Relaxed structures: amorphous C54H30Si16 at 2.154 g/cm³

A learned potential made each cell by melting and quenching, and DFT then relaxed it at 0 K.

A cell of the glass, at a fixed density (C68H38Si20), relaxed in r2SCAN+rVV10:
126
Lattice="10.2983 0 0 0 10.2983 0 0 0 10.2983" pbc="T T T"
C 3.311 6.274 0.131
C 9.591 4.725 0.337
C 0.688 5.244 0.351
H 7.146 7.902 0.432
H 8.905 5.564 0.504
C 4.993 7.992 0.655
C 2.291 7.011 0.8
C 6.327 8.469 0.858
H 5.764 2.845 1.144
C 0.999 6.44 1.054
H 5.534 5.029 1.311
C 2.639 8.275 1.32
C 3.967 8.717 1.285
Si 9.925 1.278 1.713
C 3.269 1.85 1.663
C 6.643 9.576 1.661
C 8.363 2.337 1.847
H 7.702 9.794 1.797
Si 9.562 3.749 1.923
C 0.138 7.091 2.012
H 8.507 6.115 2.084
C 1.7 8.975 2.127
C 3.194 0.5 2.179
C 4.302 9.835 2.185
C 5.682 0.034 2.323
Si 4.882 2.582 2.301
H 6.927 4.56 2.273
C 5.925 5.004 2.33
C 0.48 8.362 2.446
Si 1.622 2.519 2.537
H 4.125 7.043 2.511
H 6.035 6.04 2.649
C 1.994 10.257 2.603
C 9.32 6.385 2.774
C 4.968 4.145 3.232
H 4.162 9.336 3.184
C 5.831 1.204 3.267
C 9.921 5.02 3.291
C 9.911 9.133 3.259
C 10.001 0.301 3.377
C 1.187 0.817 3.54
Si 7.575 1.875 3.505
C 3.979 7.076 3.578
Si 1.479 4.538 3.764
C 8.561 7.206 3.845
H 3.099 7.673 3.817
C 8.87 8.579 3.927
Si 3.775 5.329 4.047
H 4.864 7.515 4.04
H 7.918 4.179 4.216
H 9.452 4.785 4.246
H 7.147 5.696 4.186
C 8.823 0.675 4.368
H 4.054 0.755 4.438
C 7.501 6.645 4.547
H 7.083 9.573 4.496
C 5.107 0.94 4.673
C 7.45 3.341 4.71
C 8.149 9.598 4.743
C 1.855 0.725 4.942
H 1.52 8.911 4.91
Si 5.652 3.695 4.981
H 5.483 10.291 5.081
H 10.237 2.02 5.199
C 1.995 9.712 5.474
C 9.408 1.418 5.596
C 2.265 1.892 5.613
C 4.949 5.256 5.705
C 6.784 7.137 5.679
C 5.115 2.048 5.824
H 9.915 7.021 5.81
Si 1.744 3.642 5.894
C 5.517 6.571 6.061
C 8.321 9.08 6.153
Si 8.301 2.83 6.301
H 0.851 5.898 6.318
C 9.947 0.493 6.613
C 7.545 8.048 6.567
C 0.023 6.512 6.691
C 4.535 7.416 6.698
Si 3.474 5.084 6.839
H 4.802 8.463 6.845
C 2.497 9.35 6.773
Si 3.517 1.617 6.878
C 3.244 6.966 6.929
C 9.431 9.591 6.926
H 0.57 0.771 7.112
H 0.329 2.405 7.076
H 6.685 0.255 7.239
Si 6.432 1.721 7.183
C 0.501 3.448 7.318
C 9.266 5.597 7.313
C 9.401 4.059 7.415
C 2.176 7.975 7.408
C 3.33 10.19 7.503
C 0.649 7.542 7.679
C 8.177 6.097 7.942
C 7.741 7.532 7.97
C 9.991 8.784 8.083
H 6.485 4.793 8.192
H 2.491 8.104 8.446
C 3.072 2.452 8.548
H 6.758 7.561 8.463
H 0.735 6.987 8.626
H 1.432 9.934 8.74
C 7.348 5.172 8.755
C 8.721 8.332 8.82
Si 1.342 2.983 8.928
Si 4.109 3.981 8.853
C 3.767 9.936 8.921
H 4.812 9.595 8.979
C 0.443 9.668 9.111
Si 8.648 3.922 9.186
H 8.227 9.247 9.178
Si 5.823 2.324 9.37
H 3.185 9.173 9.433
H 6.956 5.673 9.644
Si 10.118 1.087 9.69
H 9 7.745 9.708
H 5.337 6.23 9.768
Si 3.805 1.347 9.858
C 1.688 4.49 10.027
C 3.014 4.957 9.976
H 0.597 9.071 10.018
Si 7.938 1.995 10.278
C 4.603 6.821 10.295

A cell of the glass, at a fixed density (C68H38Si20), relaxed in r2SCAN+rVV10:
126
Lattice="10.2983 0 0 0 10.2983 0 0 0 10.2983" pbc="T T T"
Si 0.655 8.817 0.143
C 6.76 0.243 0.222
Si 2.886 8.359 0.167
Si 4.756 2.131 0.317
C 1.635 3.377 0.423
C 8.535 5.268 0.353
C 7.552 8.224 0.508
C 6.622 1.719 0.572
C 7.722 9.655 0.714
Si 2.567 6.188 0.974
H 9.232 0.807 1.108
Si 5.816 5.819 1.201
Si 1.845 1.692 1.278
C 8.211 7.354 1.414
H 7.106 2.016 1.503
C 7.783 5.927 1.497
C 0.803 5.937 1.577
C 8.865 10.185 1.574
C 3.618 1.759 1.749
Si 4.302 7.607 1.786
C 9.989 9.132 1.795
Si 0.876 4.161 1.993
H 9.22 2.637 2.272
H 6.204 9.071 2.324
C 9.18 7.955 2.391
H 8.478 0.181 2.57
Si 4.232 0.334 2.711
C 5.165 9.025 2.652
C 9.589 3.513 2.825
H 6.297 1.457 2.922
Si 8.125 4.767 3.027
Si 10.249 6.633 3.121
H 8.585 8.384 3.22
Si 5.843 4.513 3.288
Si 0.876 9.678 3.265
Si 3.328 2.676 3.402
Si 0.866 1.55 3.541
C 2.061 4.091 3.51
H 2.648 5.028 3.542
C 5.503 1.412 3.678
C 2.784 10.106 3.735
Si 3.025 7.341 3.9
C 5.055 2.874 4.016
C 10.246 3.046 4.202
C 5.053 8.796 4.158
C 8.952 5.746 4.345
C 1.192 7.243 4.322
C 2.572 1.273 4.407
C 3.548 9.031 4.539
Si 5.384 6.879 4.648
C 1.118 3.904 4.682
C 0.592 8.602 4.732
C 6.12 0.669 4.795
C 6.111 9.583 4.832
H 9.519 2.819 4.992
H 9.583 5.102 4.95
H 9.832 8.536 4.981
C 7.174 7.433 5.097
H 3.433 5.04 5.207
H 1.155 6.538 5.16
C 8.367 6.784 5.185
C 5.404 3.286 5.355
C 7.152 8.871 5.457
H 1.089 9.033 5.598
H 3.422 9.095 5.625
C 6.814 1.355 5.786
C 2.643 1.505 5.818
H 4.901 4.136 5.782
H 9.085 7.215 5.887
C 1.188 4.344 5.994
C 6.391 2.692 6.102
H 3.214 2.363 6.172
C 3.317 5.558 6.153
C 4.376 6.554 6.331
C 8.013 9.591 6.287
C 7.728 0.641 6.572
H 0.318 4.026 6.572
C 2.103 5.212 6.742
H 0.778 1.121 6.798
H 8.799 9.077 6.83
H 1.843 10.036 6.752
C 1.839 0.828 6.877
H 0.091 7.017 7.122
H 5.209 9.168 7.063
H 5.61 5.002 7.187
C 6.893 3.33 7.27
H 6.536 8.101 7.263
C 4.772 7.098 7.533
H 1.516 7.929 7.602
C 8.312 1.356 7.663
C 5.557 8.345 7.682
H 3.85 9.965 7.688
C 6.391 4.538 7.754
C 7.954 2.707 7.946
C 0.816 7.152 7.931
C 1.602 5.803 8.091
C 2.411 1.125 8.263
H 10.031 4.865 8.255
C 3.746 0.504 8.367
H 2.455 2.217 8.408
H 9.383 9.97 8.413
C 9.198 0.734 8.507
H 4.376 5.369 8.652
H 2.48 6.044 8.678
H 3.19 4.11 8.801
C 4.734 6.375 8.822
C 0.615 4.929 8.9
C 6.844 5.142 8.916
H 9.273 7.828 8.929
C 8.587 3.425 8.976
H 3.117 8.486 8.999
C 5.934 8.755 9.073
C 0.002 7.554 9.206
C 4.715 0.735 9.29
C 10.011 1.496 9.332
C 9.808 2.863 9.468
C 7.979 4.592 9.532
C 6.087 6.302 9.548
H 4.041 6.87 9.499
C 5.819 10.098 9.556
Si 1.252 0.581 9.701
C 0.658 3.691 9.69
C 6.612 7.766 9.805
H 7.119 2.304 10.092
Si 3.359 4.08 10.274
Si 10.134 6.025 10.29

A cell of the glass, at a fixed density (C69H38Si21), relaxed in r2SCAN+rVV10:
128
Lattice="10.3946 0 0 0 10.3946 0 0 0 10.3946" pbc="T T T"
C 8.671 2.883 0.036
Si 10.042 8.724 0.019
Si 5.106 5.167 0.091
Si 8.045 6.035 0.119
Si 3.577 7.825 0.064
Si 0.639 6.613 0.388
C 4.62 9.476 0.437
C 7.701 7.834 0.502
C 6.776 4.842 0.56
Si 3.4 2.887 0.917
Si 9.901 3.857 1.04
H 2.914 5.088 1.21
C 9.558 5.686 1.196
H 10.317 0.46 1.273
H 8.223 0.672 1.31
Si 7.416 3.392 1.316
C 1.775 9.821 1.381
H 6.004 1.31 1.483
C 3.928 4.679 1.455
C 8.674 8.459 1.451
H 8.337 9.414 1.813
Si 2.347 7.092 1.916
C 4.317 9.482 1.901
C 0.672 0.075 1.953
H 2.655 2.127 1.96
C 6.659 1.885 2.137
H 5.765 6.476 2.055
C 7.963 1.097 2.283
C 2.945 9.654 2.288
H 6.302 9.106 2.546
C 9.381 6.292 2.551
C 9.136 7.665 2.63
C 8.923 3.38 2.743
C 4.404 5.019 2.826
C 9.031 1.972 2.861
H 1.877 4.4 2.935
C 5.523 5.9 2.94
C 5.281 9.264 2.883
H 7.811 0.272 2.987
C 0.56 0.442 3.267
H 4.895 2.255 3.323
C 5.963 2.088 3.467
H 2.297 2.807 3.548
C 10.047 1.455 3.664
C 2.396 3.874 3.742
C 2.734 9.816 3.7
C 9.512 4.169 3.828
C 9.616 5.574 3.759
C 3.799 4.386 3.908
C 9.351 8.316 3.858
H 9.162 9.38 3.929
H 6.346 2.949 4.018
H 7.049 6.872 4.013
H 6.066 1.205 4.101
C 6.25 6.139 4.06
C 1.548 0.007 4.159
C 5.035 9.253 4.267
H 1.866 4.07 4.669
H 2.099 7.655 4.74
H 7.112 8.887 4.727
C 3.727 9.524 4.694
C 10.326 2.154 4.839
H 2.225 5.933 4.804
C 10.022 6.266 4.94
C 9.886 7.665 4.944
C 9.982 3.508 4.993
H 3.257 2.393 5.13
H 3.642 6.932 5.149
C 4.398 4.185 5.183
C 6.194 9.195 5.232
C 2.563 6.836 5.29
C 1.372 0.309 5.504
H 7.684 3.423 5.493
Si 5.848 5.268 5.559
H 6.364 10.225 5.569
C 0.643 1.465 5.832
C 3.946 2.951 5.76
H 10.18 8.217 5.825
C 0.181 5.57 6.073
C 3.294 9.429 6.078
C 0.071 4.176 6.167
H 7.265 1.387 6.292
C 7.341 4.105 6.271
C 2.094 9.967 6.467
H 8.567 0.206 6.562
C 2.151 6.876 6.723
H 4.026 1.236 6.92
C 4.356 2.272 6.859
Si 5.876 8.286 6.858
C 7.973 1 7.029
C 5.967 6.446 6.984
C 0.735 1.98 7.122
C 0.958 6.32 7.089
C 4.049 8.663 7.115
H 8.638 1.826 7.285
C 0.526 3.369 7.349
H 9.196 8.511 7.373
C 6.845 3.78 7.53
Si 7.463 5.491 7.545
H 0.384 9.335 7.454
C 3.154 7.452 7.673
C 1.296 9.884 7.742
H 4.109 9.342 7.977
C 0.886 0.933 8.148
Si 5.36 2.953 8.19
Si 4.594 6.191 8.202
C 6.781 8.913 8.398
Si 7.117 0.342 8.552
H 10.286 0.877 8.637
C 0.692 3.984 8.616
Si 0.195 5.794 8.678
C 8.688 6.196 8.686
Si 8.525 8.117 8.652
H 3.351 4.189 8.906
C 4.421 4.434 8.864
C 2.587 8.027 8.932
C 1.838 9.142 8.979
C 5.757 1.471 9.233
H 8.443 3.23 9.423
H 8.131 0.344 9.656
Si 1.858 1.093 9.703
C 5.033 6.898 9.864
Si 4.226 0.85 10.114
H 6.318 1.879 10.083
Si 6.106 8.39 10.1
Si 1.377 3.267 10.214
C 1.38 9.776 10.277
H 9.077 1.871 10.388

A cell of the glass, at a fixed density (C68H38Si20), relaxed in r2SCAN+rVV10:
126
Lattice="10.2983 0 0 0 10.2983 0 0 0 10.2983" pbc="T T T"
H 6.966 2.272 0.193
C 8.966 3.447 0.242
C 6.944 8.574 0.339
C 1.093 7.911 0.378
C 5.294 3.51 0.473
C 9.044 2.061 0.551
H 2.631 3.36 0.632
H 5.289 6.05 0.623
C 7.354 7.286 0.607
C 3.031 9.483 0.577
H 4.593 7.648 0.761
Si 5.367 0.685 0.909
C 9.892 5.584 0.929
H 6.068 4.029 1.046
H 0.21 10.117 1.029
H 3.609 6.239 1.14
C 9.146 4.432 1.235
C 4.609 6.661 1.216
C 6.487 9.547 1.315
H 1.457 1.802 1.383
Si 3.773 3.315 1.573
C 1.248 7.27 1.652
H 8.937 9.884 1.814
C 9.9 0.104 1.888
C 9.672 1.618 1.869
H 0.737 3.342 1.868
C 0.411 6.185 1.927
C 7.629 6.847 2.045
C 0.747 2.27 2.067
H 8.694 7.084 2.189
Si 3.105 9.316 2.439
H 3.574 4.485 2.46
C 7.406 5.404 2.525
C 8.511 4.368 2.573
C 2.211 7.625 2.628
C 6.543 9.14 2.605
Si 4.031 1.311 2.821
C 8.779 1.883 3.047
Si 5.238 6.663 2.961
C 6.837 7.765 3.042
H 1.106 2.126 3.09
C 7.992 3.012 3.118
H 1.394 10.268 3.059
C 0.488 5.526 3.153
C 0.317 9.988 3.159
C 6.286 5.2 3.254
H 0.326 8.899 3.262
H 6.289 9.832 3.403
C 2.555 6.647 3.618
C 9.519 4.943 3.651
C 1.651 5.558 3.901
C 6.883 2.997 4.042
H 9.006 5.843 4.04
C 6.046 4.114 4.136
C 8.885 1.027 4.218
H 8.625 8.001 4.233
H 4.021 4.287 4.321
C 3.921 6.862 4.262
C 10.044 0.242 4.413
H 2.269 3.562 4.374
C 7.559 7.775 4.382
Si 4.118 8.673 4.406
H 2.243 0.37 4.724
C 9.633 4.064 4.795
C 6.695 1.817 4.873
C 1.776 4.397 4.902
H 7.479 6.836 4.934
C 4.854 4.285 5.037
H 7.158 8.565 5.017
C 7.801 1.039 5.14
Si 4.868 1.589 5.166
H 8.702 3.698 5.199
H 0.665 7.173 5.321
C 0.456 3.853 5.476
C 1.839 0.023 5.674
H 2.442 4.665 5.711
C 4.949 9.371 5.749
C 0.413 10.248 5.689
Si 4.514 6.005 5.815
C 4.561 3.197 6.033
H 3.503 3.266 6.247
C 4.291 0.302 6.392
C 2.82 0.006 6.696
Si 0.423 6.6 6.658
Si 8.107 0.234 6.792
C 0.282 3.169 6.768
H 3.054 7.512 6.788
H 2.299 2.667 6.891
C 9.959 10.13 6.941
Si 8.658 5.661 7.074
H 6.14 4.058 7.247
C 3.24 6.498 7.185
Si 6.076 9.151 7.163
C 1.36 2.703 7.425
C 5.29 3.375 7.391
H 1.963 4.757 7.492
C 1.918 5.84 7.537
Si 8.817 3.237 7.593
Si 5.83 6.874 7.666
C 5.013 0.368 7.819
C 7.829 1.651 7.965
H 4.6 3.899 8.068
Si 0.223 8.357 8.069
C 2.756 9.927 8.051
Si 5.994 1.914 8.356
C 4.105 6.686 8.432
Si 0.43 0.512 8.551
H 1.721 6.049 8.594
C 1.388 2.123 8.766
C 1.654 9.346 8.804
C 3.95 10.269 8.763
C 9.126 5.395 8.96
H 4.08 5.77 9.034
H 2.399 1.936 9.129
Si 7.553 6.565 9.15
H 3.746 7.492 9.075
Si 7.861 8.906 9.076
C 8.912 3.999 9.243
Si 8.7 0.899 9.49
H 0.84 2.728 9.494
C 0.179 7.413 9.72
C 9.879 6.159 9.935
H 5.014 4.192 9.961
C 5.91 2.193 10.229
C 1.956 8.919 10.19
C 4.014 10.221 10.163

A cell of the glass, at a fixed density (C69H38Si20), relaxed in r2SCAN+rVV10:
127
Lattice="10.3273 0 0 0 10.3273 0 0 0 10.3273" pbc="T T T"
C 5.634 4.101 0.015
H 3.227 6.375 0.059
H 3.476 10.015 0.144
C 9.589 10.232 0.053
H 3.29 2.409 0.218
C 0.975 4.731 0.161
C 8.257 0.554 0.273
C 2.008 8.102 0.384
C 5.061 8.747 0.588
C 0.452 9.955 0.629
C 2.509 2.953 0.74
H 7.527 10.17 0.681
C 5.232 1.771 0.753
H 8.219 1.474 0.853
C 6.775 7.028 1.023
C 4.063 9.754 1.042
C 4.779 0.686 1.372
H 3.043 5.998 1.546
C 5.796 7.931 1.519
C 1.03 5.254 1.565
Si 10.153 6.742 1.596
Si 5.032 4.157 1.839
C 3.14 3.886 1.906
Si 1.698 1.701 1.981
Si 2.596 8.902 1.959
C 1.195 10.222 1.971
C 2.471 5.253 2.102
C 7.351 6.141 2.057
Si 8.029 4.241 2.406
H 8.358 7.945 2.505
C 8.551 6.871 2.581
Si 5.262 1.873 2.652
Si 10.281 4.27 2.744
C 0.225 2.466 2.825
C 8.053 2.391 2.93
C 5.505 7.779 2.928
C 9.287 1.719 2.96
Si 5.826 5.96 3.285
C 9.424 0.378 3.356
Si 3.206 2.648 3.423
C 0.471 10.125 3.403
C 6.911 1.65 3.456
H 8.806 6.691 3.628
C 2.46 7.934 3.577
C 7.046 0.22 3.739
C 8.28 9.958 3.681
Si 2.56 6.06 3.817
H 0.616 2.382 3.857
Si 0.644 8.3 3.897
C 5.176 8.782 3.887
H 8.372 8.925 3.967
C 5.82 9.951 4.167
Si 7.427 4.602 4.584
H 5.283 0.312 4.828
Si 0.64 5.118 4.803
Si 3.632 8.526 4.885
Si 6.45 2.643 5.05
H 7.146 7.514 5.101
Si 1.34 0.475 5.184
Si 4.436 5.7 5.279
H 3.75 0.542 5.639
Si 2.328 2.708 5.63
Si 9.016 5.865 5.652
C 3.001 10.073 5.674
C 7.96 7.402 5.818
H 8.555 8.319 5.809
C 0.475 8.541 5.812
H 9.401 10.165 6.047
Si 4.535 3.416 6.12
C 1.181 4.013 6.248
H 1.508 6.737 6.2
C 4.242 7.369 6.255
H 5.561 9.098 6.416
C 0.073 9.876 6.392
H 9.071 1.69 6.575
C 1.115 7.66 6.611
C 6.944 2.031 6.723
H 2.833 9.895 6.744
H 6.674 0.975 6.848
H 8.624 3.347 6.888
H 3.425 7.105 6.92
C 8.38 2.314 7.15
C 5.193 8.322 7.1
C 7.504 7.188 7.208
C 5.921 2.923 7.511
C 9.36 5.694 7.452
C 0.938 4.1 7.612
C 6.375 7.694 7.748
H 6.428 3.856 7.778
C 1.405 7.847 7.994
C 0.172 10.053 7.969
H 2.495 5.997 8.114
C 8.427 6.526 8.079
H 0.638 0.702 8.156
C 10.293 4.999 8.209
H 4.542 10.099 8.203
H 2.813 3.284 8.3
C 4.486 9.017 8.327
H 5.237 5.145 8.442
H 3.427 8.793 8.382
H 5.212 1.162 8.541
H 1.489 2.21 8.525
C 8.573 2.116 8.644
C 1.755 3.277 8.615
H 7.19 0.439 8.653
C 5.453 2.205 8.697
C 2.169 6.88 8.653
C 1.005 8.999 8.668
H 8.788 9 8.774
H 9.615 2.291 8.937
C 9.258 9.984 8.887
C 8.149 0.732 9.075
C 6.281 7.747 9.141
H 7.992 2.872 9.188
H 3.806 4.728 9.389
C 4.846 5.05 9.457
C 8.373 6.633 9.481
C 0.04 5.341 9.597
C 5.221 8.536 9.558
H 4.875 6.051 9.872
C 5.443 2.653 9.97
C 2.541 7.067 9.955
C 7.181 7.145 10.028
C 1.705 3.674 10.072
C 1.203 9.055 10.054
C 9.507 6.243 10.22
H 6.701 4.372 10.314

A cell of the glass, at a fixed density (C68H38Si20), relaxed in r2SCAN+rVV10:
126
Lattice="10.2983 0 0 0 10.2983 0 0 0 10.2983" pbc="T T T"
H 2.073 5.058 0.028
C 9.829 1.29 0.119
C 6.706 0.543 0.175
H 0.536 0.848 0.153
Si 7.627 7.14 0.198
C 8.98 8.544 0.245
C 4.182 5.584 0.41
H 9.64 3.414 0.54
C 4.417 4.022 0.535
Si 8.527 0.037 0.648
H 5.492 3.843 0.595
Si 1.338 8.064 0.69
H 3.643 0.944 1.143
C 9.741 2.484 1.116
Si 3.384 8.734 1.129
H 1.605 2.525 1.215
H 8.766 5.236 1.283
Si 5.682 6.474 1.31
C 9.945 8.051 1.265
C 3.183 5.889 1.477
C 8.476 6.206 1.734
C 2.432 7.023 1.78
Si 5.891 0.429 1.92
C 0.751 2.533 1.891
C 3.794 3.667 1.861
C 9.703 6.966 2.035
C 4.142 1.124 2.107
C 8.581 2.47 2.096
H 6.342 4.385 2.239
H 8.07 3.408 2.281
Si 5.357 8.488 2.345
C 3.154 4.787 2.371
C 8.832 0.062 2.46
H 0.84 1.661 2.547
H 0.797 3.423 2.523
H 9.916 0.001 2.585
C 3.756 2.484 2.591
C 6.296 5.359 2.734
C 8.199 1.352 2.756
C 7.635 5.945 2.909
H 8.389 9.51 2.978
C 0.261 6.551 3.141
H 5.968 3.08 3.194
H 0.259 5.452 3.217
C 1.715 7.104 3.169
C 6.903 1.16 3.444
Si 3.509 10.233 3.508
C 2.646 4.864 3.663
Si 1.517 9 3.737
C 3.173 2.557 3.881
C 6.328 2.442 3.985
C 5.77 5.291 4.118
C 2.402 6.189 4.159
C 7.849 6.246 4.228
C 2.676 3.724 4.429
H 4.832 4.835 4.38
H 9.071 4.336 4.522
H 7.086 2.988 4.555
Si 5.115 8.827 4.569
C 3.059 1.321 4.672
H 9.387 1.912 4.712
H 5.487 2.275 4.653
Si 9.451 7.033 4.678
Si 6.976 10.252 4.941
C 6.702 5.736 5.001
H 2.043 1.254 5.061
C 9.672 3.926 5.324
C 9.851 2.579 5.433
H 2.306 3.724 5.447
C 2.865 6.556 5.364
Si 2.919 8.359 5.415
Si 9.129 9.259 5.382
H 3.704 1.324 5.55
H 3.314 5.822 6.029
C 10.182 6.18 6.133
H 4.641 3.992 6.288
C 10.267 4.778 6.269
C 0.371 2.044 6.428
C 6.521 5.781 6.506
Si 0.396 0.252 6.701
H 5.45 5.979 6.669
H 4.567 2.23 6.777
C 5.113 3.162 6.797
H 7.023 6.685 6.873
H 0.587 8.027 6.862
C 2.976 9.254 6.975
C 0.493 6.962 7.063
Si 6.441 0.534 7.196
C 2.2 0.031 7.254
C 0.745 4.248 7.344
H 4.781 8.154 7.29
C 1.02 2.838 7.385
C 6.266 3.312 7.46
C 6.861 4.656 7.51
Si 8.185 9.242 7.588
C 4.139 8.89 7.801
C 2.735 1.067 8.149
C 9.624 0.097 8.245
C 6.9 2.096 8.223
H 8.373 6.806 8.171
C 4.951 10.092 8.238
C 2.088 2.329 8.287
C 1.051 6.497 8.273
C 1.2 5.116 8.381
H 3.6 5.467 8.61
C 4.069 0.914 8.689
C 8.319 2.221 8.734
C 7.448 4.973 8.677
H 5.114 6.277 8.896
C 9.28 1.311 9.015
C 8.212 6.155 9.025
Si 9.99 8.741 8.981
C 2.617 3.247 9.225
C 1.365 7.674 9.176
Si 3.321 7.893 9.228
C 4.096 6.168 9.291
C 4.664 1.933 9.443
H 9.215 5.834 9.356
Si 6.336 9.335 9.37
H 8.371 3.006 9.475
H 7.355 4.258 9.482
C 1.686 4.382 9.583
C 6.172 1.844 9.675
C 3.888 3.077 9.777
H 0.801 3.924 10.038
H 6.501 2.693 10.277
